Relaxed surfaces of LaScSb (I4/mmm)

Miller indices refer to the conventional cell with roughly a = 4.5 Å, c = 17.1 Å. A slab's termination, or an adsorbate's site, needn't be the most stable one. Unless it was free, the lattice is the bulk crystal's, which may come from another functional.

A (001) slab (4 La, 4 Sb and 4 Sc atoms, net moment 7 μB), relaxed in r2SCAN:
12
Lattice="4.5034 0 0 0 4.5034 0 0 0 30.2781" pbc="T T F"
La 0 0 8.045
Sb 2.252 2.252 8.757
Sc 2.252 0 10.846
Sc 0 2.252 10.846
Sb 2.252 2.252 12.95
La 0 0 13.88
La 2.252 2.252 16.398
Sb 0 0 17.329
Sc 2.252 0 19.432
Sc 0 2.252 19.432
Sb 0 0 21.521
La 2.252 2.252 22.233

A (001) slab with O added as an adsorbate (8 La, 1 O, 8 Sb and 8 Sc atoms, net moment 8.7 μB), relaxed in r2SCAN with the first 12 atoms held:
25
Lattice="4.5034 4.5034 0 -4.5034 4.5034 0 0 0 30.2781" pbc="T T F"
La 0 0 6.795
La 0 4.503 6.795
Sb -2.252 2.252 7.507
Sb 2.252 2.252 7.507
Sc 0 2.252 9.596
Sc -2.252 4.503 9.596
Sc 2.252 4.503 9.596
Sc 0 6.755 9.596
Sb -2.252 2.252 11.7
Sb 2.252 2.252 11.7
La 0 0 12.63
La 0 4.503 12.63
La -2.241 2.252 15.127
La 2.252 2.252 15.123
Sb 0 0.008 16.072
Sb 0 4.496 16.072
Sc 0.245 6.755 18.086
Sc -0.229 2.252 18.181
Sc 2.243 4.272 18.172
Sc -2.261 4.735 18.172
Sb -0.018 4.683 20.168
Sb -0.018 8.827 20.168
La -1.901 2.252 21.34
La 1.798 2.252 21.4
O -0.055 2.252 22.467

A (001) slab (8 La, 8 Sb and 8 Sc atoms, net moment 13.9 μB), relaxed in r2SCAN with the first 12 atoms held:
24
Lattice="4.5034 4.5034 0 -4.5034 4.5034 0 0 0 30.2781" pbc="T T F"
La 0 0 6.795
La 0 4.503 6.795
Sb -2.252 2.252 7.507
Sb 2.252 2.252 7.507
Sc 0 2.252 9.596
Sc -2.252 4.503 9.596
Sc 2.252 4.503 9.596
Sc 0 6.755 9.596
Sb -2.252 2.252 11.7
Sb 2.252 2.252 11.7
La 0 0 12.63
La 0 4.503 12.63
La 2.25 2.252 15.136
La 2.251 6.755 15.137
Sb -0.002 4.504 16.07
Sb 4.502 4.503 16.07
Sc 0.001 2.252 18.176
Sc -2.254 4.5 18.176
Sc 2.249 4.506 18.176
Sc -0.006 6.755 18.176
Sb -0.002 4.504 20.261
Sb 4.501 4.503 20.261
La 2.249 2.252 20.968
La 2.25 6.755 20.968
